Relaxed structures: ZrO

In ZrO, one Zr atom in 18 (6-fold site) was replaced by Cu or Ru. All runs used one cell of 36 atoms, in which the atoms and the lattice relaxed.

Cu substituting for Zr (6-fold site) in ZrO (P-62m), 1 in 18, relaxed in r2SCAN:
{"group": "R3", "cell": {"a": 9.172, "c": 18.988}, "sites": [["Cu", "3a", 0, 0, 0.2499], ["O", "9b", 0.0626, 0.2021, 0.165], ["O", "9b", 0.0633, 0.2025, 0.3349], ["O", "9b", 0.0644, 0.1988, 0.4996], ["O", "9b", 0.0645, 0.1983, 0.6664], ["O", "9b", 0.0648, 0.1996, 0], ["O", "9b", 0.0656, 0.1995, 0.834], ["Zr", "3a", 0, 0, 0.0851], ["Zr", "3a", 0, 0, 0.4145], ["Zr", "3a", 0, 0, 0.5828], ["Zr", "3a", 0, 0, 0.7503], ["Zr", "3a", 0, 0, 0.9172], ["Zr", "9b", 0.0007, 0.335, 0.4167], ["Zr", "9b", 0.0009, 0.6695, 0.3338], ["Zr", "9b", 0.0014, 0.665, 0.833], ["Zr", "9b", 0.0015, 0.3388, 0.9167]]}

Cu substituting for Zr (6-fold site) in ZrO (P-62m), 1 in 18, relaxed in PBEsol:
{"group": "R3", "cell": {"a": 9.117, "c": 18.802}, "sites": [["Cu", "3a", 0, 0, 0.2496], ["O", "9b", 0.0626, 0.2018, 0.1646], ["O", "9b", 0.0634, 0.202, 0.3353], ["O", "9b", 0.064, 0.1981, 0.6664], ["O", "9b", 0.0641, 0.1989, 0.4997], ["O", "9b", 0.0647, 0.1996, 0.9999], ["O", "9b", 0.0654, 0.1993, 0.8342], ["Zr", "3a", 0, 0, 0.0848], ["Zr", "3a", 0, 0, 0.4147], ["Zr", "3a", 0, 0, 0.5829], ["Zr", "3a", 0, 0, 0.7505], ["Zr", "3a", 0, 0, 0.9173], ["Zr", "9b", 0.0007, 0.3323, 0.75], ["Zr", "9b", 0.0011, 0.6694, 0.3335], ["Zr", "9b", 0.0013, 0.6651, 0.8332], ["Zr", "9b", 0.0025, 0.3392, 0.9167]]}

Cu substituting for Zr (6-fold site) in ZrO (P-62m), 1 in 18, relaxed in HSE06:
{"group": "R3", "cell": {"a": 9.139, "c": 18.889}, "sites": [["Cu", "3a", 0, 0, 0.5831], ["O", "9b", 0.0628, 0.2029, 0.4983], ["O", "9b", 0.0636, 0.2036, 0.6684], ["O", "9b", 0.0643, 0.1987, 0.8329], ["O", "9b", 0.0643, 0.1981, 0.9998], ["O", "9b", 0.0649, 0.1998, 0.3334], ["O", "9b", 0.0656, 0.1997, 0.1673], ["Zr", "3a", 0, 0, 0.0837], ["Zr", "3a", 0, 0, 0.2506], ["Zr", "3a", 0, 0, 0.4186], ["Zr", "3a", 0, 0, 0.7477], ["Zr", "3a", 0, 0, 0.9161], ["Zr", "9b", 0.0004, 0.3385, 0.25], ["Zr", "9b", 0.0005, 0.335, 0.75], ["Zr", "9b", 0.001, 0.6692, 0.6673], ["Zr", "9b", 0.0012, 0.665, 0.1661]]}

Ru substituting for Zr (6-fold site) in ZrO (P-62m), 1 in 18, relaxed in r2SCAN:
36
Lattice="5.3143 -0.0035 6.3377 -2.6606 4.5903 6.3381 -2.6531 -4.5843 6.3368" pbc="T T T"
O -1.052 -1.845 3.186
Zr 0.019 0.015 3.176
O 2.152 -0.001 3.165
O -1.085 1.848 3.188
Zr -2.635 -4.571 6.345
O -0.989 -1.883 6.27
Zr -0.007 -0.011 6.335
O 2.15 -0.014 6.347
O -1.071 1.85 6.336
Zr -0.038 -2.98 7.93
Zr 2.661 -1.546 7.94
Zr -2.685 1.506 7.929
Zr 2.654 1.479 7.934
Zr -0.003 3.055 7.92
O 1.592 -2.725 9.523
O -3.169 0.026 9.54
Zr -0.005 -0.015 9.522
O 2.151 -0.011 9.532
O -1.068 1.848 9.5
O 1.583 2.732 9.51
O -0.997 -1.884 9.584
Zr 0.02 -3.062 11.11
Zr -2.619 -1.532 11.069
Zr 2.69 -1.539 11.135
Zr -2.626 1.531 11.092
Zr 2.662 1.541 11.098
Zr 0.018 3.058 11.095
O 1.583 -2.745 12.687
O -1.068 -1.855 12.68
O -3.156 0.003 12.681
Zr 0.009 0.013 12.67
O 2.144 0.024 12.656
O -1.068 1.865 12.689
O 1.595 2.74 12.689
Ru 1.95 -1.36 14.272
Zr 0.008 0.017 15.872

Ru substituting for Zr (6-fold site) in ZrO (P-62m), 1 in 18, relaxed in PBEsol:
36
Lattice="5.2852 -0.005 6.2694 -2.6473 4.5636 6.2697 -2.6372 -4.5561 6.2685" pbc="T T T"
O -1.045 -1.834 3.149
Zr 0.022 0.018 3.136
O 2.143 -0.003 3.131
O -1.077 1.846 3.146
O -0.988 -1.87 6.2
Zr -2.617 -4.541 6.284
Zr -0.007 -0.011 6.27
O 2.139 -0.017 6.277
O -1.067 1.839 6.272
Zr -0.044 -2.968 7.845
Zr -2.67 1.486 7.843
Zr 2.638 1.471 7.848
Zr 0 3.036 7.835
Zr 2.647 -1.537 7.854
O 1.58 -2.707 9.421
O -3.155 0.022 9.444
Zr -0.006 -0.016 9.415
O 2.141 -0.013 9.431
O -1.063 1.837 9.393
O 1.572 2.712 9.407
O -0.995 -1.873 9.484
Zr 0.023 -3.042 10.993
Zr -2.605 -1.523 10.953
Zr 2.676 -1.532 11.012
Zr -2.61 1.524 10.97
Zr 2.648 1.534 10.977
Zr 0.016 3.038 10.975
O -1.063 -1.848 12.545
O -3.134 0.003 12.545
Zr 0.008 0.013 12.533
O 2.13 0.02 12.511
O 1.58 -2.721 12.558
O -1.066 1.858 12.553
O 1.587 2.723 12.553
Ru 1.945 -1.34 14.117
Zr 0.007 0.017 15.7

Ru substituting for Zr (6-fold site) in ZrO (P-62m), 1 in 18, relaxed in HSE06:
36
Lattice="5.2921 -0.0017 6.3071 -2.6474 4.5697 6.307 -2.6428 -4.5652 6.3056" pbc="T T T"
O 2.136 0.002 3.148
O -1.049 -1.84 3.169
Zr 0.013 0.014 3.165
O -1.083 1.84 3.172
O -0.98 -1.876 6.233
Zr -2.629 -4.554 6.307
Zr -0.007 -0.01 6.302
O 2.143 -0.013 6.316
O -1.065 1.841 6.304
Zr -0.032 -2.962 7.892
Zr 2.65 -1.537 7.901
Zr -2.676 1.501 7.889
Zr 2.644 1.473 7.896
Zr -0.004 3.042 7.882
O 1.585 -2.714 9.474
O -0.988 -1.876 9.544
O -3.152 0.026 9.49
Zr -0.003 -0.014 9.48
O 2.144 -0.01 9.485
O -1.063 1.839 9.455
O 1.578 2.721 9.464
Zr -2.608 -1.525 11.016
Zr -2.614 1.522 11.036
Zr 2.653 1.534 11.044
Zr 0.021 3.046 11.042
Zr 0.02 -3.049 11.056
Zr 2.678 -1.531 11.079
O 1.574 -2.734 12.626
O -1.063 -1.847 12.62
O -3.146 0.005 12.622
Zr 0.01 0.012 12.609
O 2.137 0.027 12.597
O -1.062 1.856 12.629
O 1.59 2.727 12.626
Ru 1.949 -1.355 14.201
Zr 0.011 0.017 15.794
